Relaxed structures: Pnma Ni2Si(001) on P63/mmc NiAs(10-10)

1 cell of Ni2Si(001) on 1 of NiAs(10-10), with [010] along [1-210]; the film is strained by +1.8% and −2.8% in the plane and +1.0% along its normal. The learned potential PET-MAD placed the film on the substrate, for up to three pairs of terminations. DFT then relaxed up to 6 Å on each side of the interface, with the rest of the substrate held and the rest of the film rigid, and the same atoms of each slab alone.

The interface (8 As, 24 Ni and 8 Si atoms), relaxed in r2SCAN+rVV10:
40
Lattice="3.5935 0 0 0 4.9992 0 0 0 38.4" pbc="T T F"
As 3.593 1.246 6.553
Ni 1.794 0.036 7.608
Ni 1.798 2.457 7.605
As 3.592 3.748 8.402
As 1.797 1.25 9.596
Ni 0.001 2.506 10.563
Ni 3.592 4.992 10.564
As 1.797 3.749 11.591
As 0 1.25 12.628
Ni 1.797 0.004 13.65
Ni 1.797 2.501 13.678
As 0 3.757 14.689
As 1.797 1.274 15.742
Ni 3.593 0.05 16.718
Ni 0 2.471 16.834
As 1.797 3.742 17.681
Si 3.593 1.289 19.009
Ni 0 4.031 19.004
Ni 1.797 2.494 19.837
Ni 1.797 0.057 20.413
Si 0 3.753 21.195
Ni 0 1.432 21.431
Ni 1.797 3.093 22.37
Si 1.797 0.83 22.702
Ni 0 4.568 23.384
Ni 0 2.057 23.988
Si 1.797 3.319 24.652
Ni 1.797 0.623 25.009
Ni 3.593 4.007 25.89
Si 3.593 1.308 26.245
Ni 1.796 2.57 26.91
Ni 1.796 0.067 27.483
Si 0 3.827 28.201
Ni 3.593 1.504 28.511
Ni 1.795 3.148 29.388
Si 1.797 0.785 29.725
Ni 3.592 4.513 30.583
Ni 3.592 2.051 30.945
Si 1.797 3.296 31.703
Ni 1.795 0.649 31.904

The strained slab of Pnma Ni2Si(001) alone (16 Ni and 8 Si atoms), relaxed in r2SCAN+rVV10:
24
Lattice="3.5935 0 0 0 4.9992 0 0 0 25.92" pbc="T T F"
Ni 0.006 3.954 6.485
Si 0.006 1.283 6.705
Ni 1.802 2.539 7.418
Ni 1.802 0.077 7.814
Si 0.006 3.757 8.663
Ni 0.006 1.409 9.021
Ni 1.803 3.056 9.874
Si 1.803 0.762 10.226
Ni 0.006 4.505 10.888
Ni 0.006 2.004 11.514
Si 1.803 3.258 12.165
Ni 1.803 0.562 12.521
Ni 0.005 3.946 13.403
Si 0.005 1.247 13.758
Ni 1.802 2.509 14.423
Ni 1.801 0.006 14.996
Si 0.006 3.766 15.714
Ni 0.005 1.444 16.024
Ni 1.801 3.087 16.901
Si 1.803 0.724 17.238
Ni 0.004 4.452 18.096
Ni 0.005 1.99 18.458
Si 1.803 3.235 19.216
Ni 1.801 0.588 19.417

The interface (8 As, 24 Ni and 8 Si atoms), relaxed in r2SCAN+rVV10:
40
Lattice="3.5935 0 0 0 4.9992 0 0 0 38.4" pbc="T T F"
As 3.593 1.246 6.634
Ni 1.794 0.036 7.689
Ni 1.798 2.457 7.686
As 3.592 3.748 8.483
As 1.797 1.25 9.677
Ni 0.001 2.506 10.644
Ni 3.592 4.992 10.644
As 1.797 3.749 11.671
As 0 1.25 12.709
Ni 1.797 2.501 13.734
Ni 1.796 4.986 13.741
As 0 3.736 14.79
As 1.796 1.236 15.783
Ni 3.592 0.001 16.819
Ni 3.593 2.48 16.791
As 1.796 3.643 17.913
Ni 1.796 1.205 18.31
Si 3.593 0.32 19.306
Ni 3.593 2.647 19.542
Ni 1.796 4.362 20.301
Si 1.796 2.075 20.831
Ni 3.593 0.796 21.522
Ni 3.593 3.291 22.071
Si 1.796 4.558 22.695
Ni 1.796 1.837 23.103
Ni 3.592 0.146 23.977
Si 3.593 2.439 24.322
Ni 1.796 3.701 24.988
Ni 1.795 1.203 25.596
Si 3.593 4.942 26.262
Ni 3.593 2.64 26.616
Ni 1.795 4.281 27.487
Si 1.796 1.99 27.866
Ni 3.591 0.708 28.52
Ni 0 3.197 29.065
Si 1.797 4.507 29.765
Ni 1.796 1.746 30.171
Ni 0 0.152 31.011
Si 3.592 2.458 31.376
Ni 1.796 3.674 31.845

The strained slab of Pnma Ni2Si(001) alone (16 Ni and 8 Si atoms), relaxed in r2SCAN+rVV10:
24
Lattice="3.5935 0 0 0 4.9992 0 0 0 26.88" pbc="T T F"
Ni 1.794 1.244 6.878
Si 3.591 4.995 7.3
Ni 3.591 2.717 7.724
Ni 1.794 4.301 8.545
Si 1.795 2.062 8.956
Ni 3.591 0.745 9.624
Ni 3.591 3.261 10.224
Si 1.795 4.559 10.847
Ni 1.795 1.827 11.233
Ni 3.591 0.161 12.114
Si 3.592 2.446 12.466
Ni 1.795 3.707 13.131
Ni 1.794 1.209 13.739
Si 3.592 4.948 14.406
Ni 3.592 2.646 14.759
Ni 1.794 4.287 15.631
Si 1.795 1.997 16.009
Ni 3.591 0.714 16.663
Ni 3.593 3.203 17.209
Si 1.796 4.513 17.909
Ni 1.795 1.752 18.314
Ni 3.592 0.159 19.155
Si 3.591 2.464 19.52
Ni 1.795 3.68 19.989

The interface (8 As, 24 Ni and 8 Si atoms), relaxed in r2SCAN+rVV10:
40
Lattice="3.5935 0 0 0 4.9992 0 0 0 38.4" pbc="T T F"
As 3.593 1.246 6.5
Ni 1.794 0.036 7.556
Ni 1.798 2.457 7.553
As 3.592 3.748 8.35
As 1.797 1.25 9.544
Ni 0.001 2.506 10.511
Ni 3.592 4.992 10.511
As 1.797 3.749 11.538
As 0 1.25 12.576
Ni 1.797 4.98 13.57
Ni 1.797 2.479 13.661
As 0 3.793 14.632
As 1.798 1.117 15.67
Ni 0.001 2.422 16.536
Ni 0.002 4.979 16.846
As 1.799 3.578 17.713
Si 0.002 1.459 18.749
Ni 0.002 4.206 19.252
Ni 1.799 2.436 19.845
Si 1.799 4.744 20.517
Ni 0.003 1.08 21.05
Ni 0.003 3.562 21.718
Si 1.8 2.264 22.254
Ni 1.8 0.02 22.743
Ni 0.003 1.695 23.564
Si 0.003 4.405 23.957
Ni 1.8 3.122 24.595
Ni 1.8 0.621 25.197
Si 0.003 1.882 25.866
Ni 0.003 4.184 26.222
Ni 1.798 2.556 27.085
Si 1.799 4.845 27.449
Ni 0.001 1.136 28.115
Ni 0.002 3.634 28.716
Si 1.799 2.344 29.363
Ni 1.799 0.075 29.689
Ni 0.001 1.76 30.617
Si 0.001 4.516 31.183
Ni 1.798 3.197 31.471
Ni 1.797 0.745 31.97

The strained slab of Pnma Ni2Si(001) alone (16 Ni and 8 Si atoms), relaxed in r2SCAN+rVV10:
24
Lattice="3.5935 0 0 0 4.9992 0 0 0 26.88" pbc="T T F"
Si 0.007 1.656 6.876
Ni 0.007 4.156 7.2
Ni 1.804 2.508 7.998
Si 1.804 4.797 8.347
Ni 0.007 1.028 9.085
Ni 0.007 3.514 9.676
Si 1.804 2.229 10.3
Ni 1.803 4.942 10.662
Ni 0.007 1.62 11.56
Si 0.007 4.348 11.919
Ni 1.803 3.068 12.572
Ni 1.804 0.566 13.175
Si 0.006 1.827 13.843
Ni 0.006 4.13 14.2
Ni 1.802 2.502 15.063
Si 1.803 4.79 15.427
Ni 0.004 1.081 16.093
Ni 0.006 3.58 16.694
Si 1.803 2.289 17.341
Ni 1.803 0.021 17.667
Ni 0.005 1.705 18.595
Si 0.005 4.462 19.161
Ni 1.802 3.143 19.449
Ni 1.801 0.691 19.948
